Relaxed structures from a DFT study of BuOH adsorbed on bare Cu(111)

They can include metastable forms and reference structures, such as a clean host or a free molecule. Learned potentials proposed many of the starting structures, and made any amorphous part.

A slab (C4Cu64H10O), relaxed in r2SCAN+rVV10 with the first 32 atoms held:
79
Lattice="10.07 0 0 -5.035 8.7209 0 0 0 27" pbc="T T F"
Cu 0 1.454 5
Cu 2.518 1.454 5
Cu 5.035 1.454 5
Cu 7.553 1.454 5
Cu -1.259 3.634 5
Cu 1.259 3.634 5
Cu 3.776 3.634 5
Cu 6.294 3.634 5
Cu -2.518 5.814 5
Cu 0 5.814 5
Cu 2.518 5.814 5
Cu 5.035 5.814 5
Cu -3.776 7.994 5
Cu -1.259 7.994 5
Cu 1.259 7.994 5
Cu 3.776 7.994 5
Cu 1.259 0.727 7.056
Cu 3.776 0.727 7.056
Cu 6.294 0.727 7.056
Cu 8.811 0.727 7.056
Cu 0 2.907 7.056
Cu 2.518 2.907 7.056
Cu 5.035 2.907 7.056
Cu 7.553 2.907 7.056
Cu -1.259 5.087 7.056
Cu 1.259 5.087 7.056
Cu 3.776 5.087 7.056
Cu 6.294 5.087 7.056
Cu -2.518 7.267 7.056
Cu 0 7.267 7.056
Cu 2.518 7.267 7.056
Cu 5.035 7.267 7.056
Cu 2.48 0.021 9.099
Cu 4.998 0.019 9.095
Cu 7.515 0.02 9.093
Cu 10.034 0.02 9.097
Cu 1.224 2.203 9.095
Cu 3.738 2.202 9.095
Cu 6.256 2.215 9.123
Cu 8.777 2.201 9.093
Cu -0.034 4.383 9.09
Cu 2.482 4.383 9.092
Cu 5.01 4.374 9.12
Cu 7.504 4.374 9.119
Cu -1.292 6.561 9.092
Cu 1.222 6.56 9.095
Cu 3.736 6.561 9.086
Cu 6.258 6.563 9.09
Cu -0.038 1.477 11.126
Cu 2.467 1.478 11.132
Cu 4.972 1.465 11.112
Cu 7.522 1.465 11.112
Cu -1.281 3.66 11.11
Cu 1.214 3.661 11.132
Cu 3.712 3.659 11.118
Cu -0.046 5.839 11.128
Cu 2.472 5.84 11.125
Cu -2.558 5.859 11.11
Cu 4.981 5.864 11.101
Cu -3.823 8.021 11.138
Cu -1.308 8.018 11.133
Cu 1.212 8.014 11.122
Cu 3.732 8.017 11.127
Cu 6.255 3.653 11.232
H 7.497 1.488 13.345
O 6.144 3.855 13.393
H 6.105 4.819 13.466
H 5.054 1.54 13.722
H 1.191 8.021 13.703
H -1.952 3.729 14.059
C 7.097 1.845 14.313
C 7.125 3.352 14.333
C 5.721 1.235 14.54
C 0.739 8.438 14.613
H -0.258 8.004 14.705
H 7.806 1.488 15.068
H 6.859 3.729 15.326
H 5.282 1.645 15.457
H 1.342 8.099 15.459

A slab (C4Cu64H10O), relaxed in r2SCAN+rVV10 with the first 32 atoms held:
79
Lattice="10.07 0 0 -5.035 8.7209 0 0 0 27" pbc="T T F"
Cu 0 1.454 5
Cu 2.518 1.454 5
Cu 5.035 1.454 5
Cu 7.553 1.454 5
Cu -1.259 3.634 5
Cu 1.259 3.634 5
Cu 3.776 3.634 5
Cu 6.294 3.634 5
Cu -2.518 5.814 5
Cu 0 5.814 5
Cu 2.518 5.814 5
Cu 5.035 5.814 5
Cu -3.776 7.994 5
Cu -1.259 7.994 5
Cu 1.259 7.994 5
Cu 3.776 7.994 5
Cu 1.259 0.727 7.056
Cu 3.776 0.727 7.056
Cu 6.294 0.727 7.056
Cu 8.811 0.727 7.056
Cu 0 2.907 7.056
Cu 2.518 2.907 7.056
Cu 5.035 2.907 7.056
Cu 7.553 2.907 7.056
Cu -1.259 5.087 7.056
Cu 1.259 5.087 7.056
Cu 3.776 5.087 7.056
Cu 6.294 5.087 7.056
Cu -2.518 7.267 7.056
Cu 0 7.267 7.056
Cu 2.518 7.267 7.056
Cu 5.035 7.267 7.056
Cu 2.477 0.024 9.086
Cu 5.01 0.015 9.12
Cu 7.502 0.014 9.123
Cu 10.035 0.022 9.09
Cu 1.221 2.199 9.094
Cu 3.738 2.199 9.091
Cu 6.257 2.201 9.097
Cu 8.777 2.201 9.094
Cu -0.036 4.38 9.093
Cu 2.48 4.381 9.092
Cu 4.998 4.381 9.095
Cu 7.515 4.382 9.099
Cu -1.298 6.561 9.089
Cu 1.221 6.576 9.12
Cu 3.741 6.562 9.093
Cu 6.258 6.563 9.096
Cu -0.045 1.479 11.129
Cu 2.47 1.478 11.125
Cu 4.979 1.497 11.116
Cu 7.516 1.498 11.116
Cu -1.307 3.659 11.132
Cu 1.212 3.655 11.119
Cu 3.731 3.657 11.126
Cu 6.247 3.664 11.132
Cu -2.569 5.84 11.136
Cu -0.066 5.828 11.108
Cu 2.485 5.826 11.111
Cu 4.995 5.838 11.127
Cu -3.823 8.022 11.133
Cu -1.333 8.016 11.1
Cu 3.752 8.02 11.113
Cu 1.219 8.019 11.232
H 2.47 5.759 13.41
O 1.027 8.142 13.37
H 0.135 7.833 13.577
H 0.018 5.653 13.728
H 1.318 3.511 13.758
H 2.918 8.06 14.075
C 1.956 7.621 14.347
C 2.027 6.109 14.36
C 0.688 5.417 14.57
H -0.143 3.415 14.739
C 0.829 3.905 14.657
H 2.734 5.813 15.144
H 1.659 8.007 15.329
H 1.437 3.614 15.517
H 0.204 5.806 15.475

A slab (C4Cu64H10O), relaxed in r2SCAN+rVV10 with the first 32 atoms held:
79
Lattice="10.07 0 0 -5.035 8.7209 0 0 0 27" pbc="T T F"
Cu 0 1.454 5
Cu 2.518 1.454 5
Cu 5.035 1.454 5
Cu 7.553 1.454 5
Cu -1.259 3.634 5
Cu 1.259 3.634 5
Cu 3.776 3.634 5
Cu 6.294 3.634 5
Cu -2.518 5.814 5
Cu 0 5.814 5
Cu 2.518 5.814 5
Cu 5.035 5.814 5
Cu -3.776 7.994 5
Cu -1.259 7.994 5
Cu 1.259 7.994 5
Cu 3.776 7.994 5
Cu 1.259 0.727 7.056
Cu 3.776 0.727 7.056
Cu 6.294 0.727 7.056
Cu 8.811 0.727 7.056
Cu 0 2.907 7.056
Cu 2.518 2.907 7.056
Cu 5.035 2.907 7.056
Cu 7.553 2.907 7.056
Cu -1.259 5.087 7.056
Cu 1.259 5.087 7.056
Cu 3.776 5.087 7.056
Cu 6.294 5.087 7.056
Cu -2.518 7.267 7.056
Cu 0 7.267 7.056
Cu 2.518 7.267 7.056
Cu 5.035 7.267 7.056
Cu 2.479 0.035 9.123
Cu 4.998 0.021 9.096
Cu 7.516 0.022 9.096
Cu 10.033 0.02 9.09
Cu 1.233 2.195 9.115
Cu 3.725 2.196 9.121
Cu 6.257 2.203 9.092
Cu 8.772 2.206 9.084
Cu -0.04 4.38 9.089
Cu 2.479 4.382 9.092
Cu 5 4.383 9.092
Cu 7.517 4.382 9.096
Cu -1.296 6.56 9.093
Cu 1.221 6.56 9.096
Cu 3.739 6.561 9.1
Cu 6.258 6.56 9.096
Cu -0.074 1.479 11.096
Cu 5.006 1.482 11.113
Cu 7.508 1.483 11.126
Cu -1.305 3.659 11.131
Cu 1.203 3.678 11.111
Cu 3.734 3.683 11.11
Cu 6.25 3.665 11.125
Cu -2.564 5.838 11.129
Cu -0.047 5.836 11.13
Cu 2.47 5.841 11.132
Cu 4.988 5.841 11.135
Cu -3.838 8.007 11.115
Cu -1.296 8.001 11.114
Cu 1.219 8.016 11.124
Cu 3.727 8.02 11.131
Cu 2.477 1.48 11.229
O 2.213 1.444 13.384
H 4.925 1.596 13.356
H 1.329 1.83 13.457
H -1.244 8.149 13.731
H 1.281 8.204 13.701
H 3.192 3.148 14.083
C 4.427 1.393 14.323
C 3.088 2.087 14.341
C -0.672 8.61 14.548
C 0.713 7.985 14.614
H 0.66 6.899 14.709
H 5.06 1.87 15.08
H 2.624 2.001 15.329
H -1.231 8.398 15.467
H 1.288 8.378 15.457

A slab (C4Cu64H10O), relaxed in r2SCAN+rVV10 with the first 32 atoms held:
79
Lattice="10.07 0 0 -5.035 8.7209 0 0 0 27" pbc="T T F"
Cu 0 1.454 5
Cu 2.518 1.454 5
Cu 5.035 1.454 5
Cu 7.553 1.454 5
Cu -1.259 3.634 5
Cu 1.259 3.634 5
Cu 3.776 3.634 5
Cu 6.294 3.634 5
Cu -2.518 5.814 5
Cu 0 5.814 5
Cu 2.518 5.814 5
Cu 5.035 5.814 5
Cu -3.776 7.994 5
Cu -1.259 7.994 5
Cu 1.259 7.994 5
Cu 3.776 7.994 5
Cu 1.259 0.727 7.056
Cu 3.776 0.727 7.056
Cu 6.294 0.727 7.056
Cu 8.811 0.727 7.056
Cu 0 2.907 7.056
Cu 2.518 2.907 7.056
Cu 5.035 2.907 7.056
Cu 7.553 2.907 7.056
Cu -1.259 5.087 7.056
Cu 1.259 5.087 7.056
Cu 3.776 5.087 7.056
Cu 6.294 5.087 7.056
Cu -2.518 7.267 7.056
Cu 0 7.267 7.056
Cu 2.518 7.267 7.056
Cu 5.035 7.267 7.056
Cu 2.482 0.017 9.09
Cu 4.999 0.019 9.093
Cu 7.517 0.02 9.095
Cu 10.034 0.021 9.098
Cu 1.22 2.202 9.09
Cu 3.739 2.216 9.12
Cu 6.261 2.202 9.091
Cu 8.778 2.204 9.094
Cu -0.038 4.385 9.088
Cu 2.494 4.375 9.117
Cu 4.985 4.375 9.125
Cu 7.518 4.383 9.093
Cu -1.294 6.559 9.096
Cu 1.22 6.56 9.088
Cu 3.741 6.562 9.095
Cu 6.259 6.56 9.096
Cu -0.048 1.48 11.131
Cu 2.454 1.461 11.1
Cu 5.006 1.467 11.103
Cu 7.519 1.478 11.121
Cu -1.301 3.662 11.131
Cu 1.193 3.661 11.107
Cu 6.271 3.662 11.113
Cu -2.56 5.841 11.129
Cu -0.044 5.84 11.13
Cu 2.464 5.857 11.11
Cu 4.994 5.856 11.121
Cu -3.823 8.018 11.133
Cu -1.305 8.015 11.123
Cu 1.216 8.015 11.126
Cu 3.732 8.023 11.132
Cu 3.736 3.659 11.236
H 5.193 1.753 13.265
O 3.575 3.676 13.443
H 2.779 4.218 13.528
H 2.651 1.808 13.563
H 1.385 8.317 13.802
H -1.117 8.463 13.926
C 3.366 2.422 14.134
C 4.692 1.714 14.252
C 4.548 0.256 14.666
C 0.858 8.274 14.762
H 5.35 2.258 14.937
H 0.741 7.222 15.026
H 2.936 2.628 15.119
H 6.536 0.025 15.51
H 4.017 0.19 15.622

A slab (C4Cu64H10O), relaxed in rev-vdW-DF2 with the first 32 atoms held:
79
Lattice="10.204 0 0 -5.102 8.8369 0 0 0 27.3591" pbc="T T F"
Cu 0 1.473 5.066
Cu 2.551 1.473 5.066
Cu 5.102 1.473 5.066
Cu 7.653 1.473 5.066
Cu -1.276 3.682 5.066
Cu 1.276 3.682 5.066
Cu 3.826 3.682 5.066
Cu 6.378 3.682 5.066
Cu -2.551 5.891 5.066
Cu 0 5.891 5.066
Cu 2.551 5.891 5.066
Cu 5.102 5.891 5.066
Cu -3.826 8.1 5.066
Cu -1.276 8.1 5.066
Cu 1.276 8.1 5.066
Cu 3.826 8.1 5.066
Cu 1.276 0.737 7.15
Cu 3.826 0.737 7.15
Cu 6.378 0.737 7.15
Cu 8.928 0.737 7.15
Cu 0 2.946 7.15
Cu 2.551 2.946 7.15
Cu 5.102 2.946 7.15
Cu 7.653 2.946 7.15
Cu -1.276 5.155 7.15
Cu 1.276 5.155 7.15
Cu 3.826 5.155 7.15
Cu 6.378 5.155 7.15
Cu -2.551 7.364 7.15
Cu 0 7.364 7.15
Cu 2.552 7.364 7.15
Cu 5.102 7.364 7.15
Cu 2.517 0.02 9.218
Cu 5.068 0.018 9.211
Cu 7.619 0.019 9.21
Cu 10.171 0.019 9.215
Cu 1.243 2.23 9.214
Cu 3.791 2.23 9.213
Cu 6.342 2.244 9.24
Cu 8.897 2.229 9.21
Cu -0.031 4.44 9.208
Cu 2.518 4.44 9.21
Cu 5.08 4.431 9.237
Cu 7.607 4.431 9.237
Cu -1.306 6.647 9.211
Cu 1.241 6.646 9.214
Cu 3.789 6.647 9.204
Cu 6.345 6.649 9.208
Cu 5.053 5.94 11.248
Cu -0.034 1.495 11.275
Cu 2.506 1.495 11.281
Cu 5.046 1.482 11.258
Cu 7.626 1.483 11.257
Cu -1.294 3.707 11.257
Cu 1.236 3.708 11.28
Cu 3.768 3.705 11.264
Cu -2.587 5.933 11.259
Cu -0.04 5.915 11.278
Cu 2.511 5.916 11.274
Cu -3.868 8.126 11.286
Cu -1.318 8.123 11.281
Cu 1.235 8.12 11.27
Cu 3.786 8.123 11.276
Cu 6.342 3.698 11.376
H 7.627 1.622 13.562
O 6.18 3.916 13.588
H 6.087 4.888 13.639
H 1.344 8.2 13.971
H 5.185 1.554 14.06
H -2.036 3.914 14.264
C 7.245 1.972 14.548
C 7.189 3.484 14.543
C 5.914 1.285 14.846
C 0.949 8.604 14.919
H -0.022 8.12 15.102
H 8.011 1.668 15.284
H 6.9 3.865 15.537
H 1.64 8.301 15.721
H 5.501 1.678 15.793

A slab (C4Cu64H10O), relaxed in vdW-DF2 with the first 32 atoms held:
79
Lattice="10.6168 0 0 -5.3084 9.1944 0 0 0 28.4661" pbc="T T F"
Cu 0 1.533 5.271
Cu 2.655 1.533 5.271
Cu 5.308 1.533 5.271
Cu 7.963 1.533 5.271
Cu -1.327 3.831 5.271
Cu 1.327 3.831 5.271
Cu 3.981 3.831 5.271
Cu 6.636 3.831 5.271
Cu -2.655 6.13 5.271
Cu 0 6.13 5.271
Cu 2.655 6.13 5.271
Cu 5.308 6.13 5.271
Cu -3.981 8.428 5.271
Cu -1.327 8.428 5.271
Cu 1.327 8.428 5.271
Cu 3.981 8.428 5.271
Cu 1.327 0.766 7.439
Cu 3.981 0.766 7.439
Cu 6.636 0.766 7.439
Cu 9.289 0.766 7.439
Cu 0 3.065 7.439
Cu 2.655 3.065 7.439
Cu 5.308 3.065 7.439
Cu 7.963 3.065 7.439
Cu -1.327 5.363 7.439
Cu 1.327 5.363 7.439
Cu 3.981 5.363 7.439
Cu 6.636 5.363 7.439
Cu -2.655 7.662 7.439
Cu 0 7.662 7.439
Cu 2.655 7.662 7.439
Cu 5.308 7.662 7.439
Cu 2.629 0.013 9.589
Cu 5.285 0.009 9.58
Cu 7.938 0.01 9.578
Cu 10.594 0.012 9.587
Cu 1.304 2.313 9.587
Cu 3.955 2.312 9.583
Cu 6.61 2.326 9.611
Cu 9.269 2.312 9.58
Cu -0.022 4.612 9.58
Cu 2.63 4.612 9.582
Cu 5.296 4.603 9.611
Cu 7.926 4.603 9.612
Cu -1.349 6.907 9.582
Cu 1.303 6.905 9.586
Cu 3.954 6.907 9.577
Cu 6.613 6.91 9.581
Cu -0.019 1.542 11.743
Cu 2.625 1.543 11.745
Cu 5.267 1.527 11.715
Cu 7.954 1.527 11.712
Cu -1.329 3.842 11.724
Cu 1.303 3.845 11.747
Cu 3.937 3.842 11.725
Cu -0.023 6.141 11.744
Cu 2.63 6.143 11.742
Cu -2.674 6.158 11.727
Cu 5.276 6.165 11.716
Cu -4.006 8.443 11.749
Cu -1.353 8.438 11.744
Cu 1.303 8.435 11.734
Cu 3.957 8.439 11.742
Cu 6.619 3.833 11.835
O 6.409 3.998 14.243
H 7.803 1.664 14.308
H 6.304 4.962 14.325
H 1.244 8.594 14.688
H 5.342 1.624 14.757
H -2.255 3.954 15.032
C 7.408 2.016 15.27
C 7.375 3.542 15.265
C 6.048 1.345 15.546
C 0.848 9.005 15.622
H -0.13 8.548 15.793
H 8.138 1.709 16.03
H 7.045 3.927 16.235
H 1.514 8.694 16.432
H 5.634 1.735 16.485
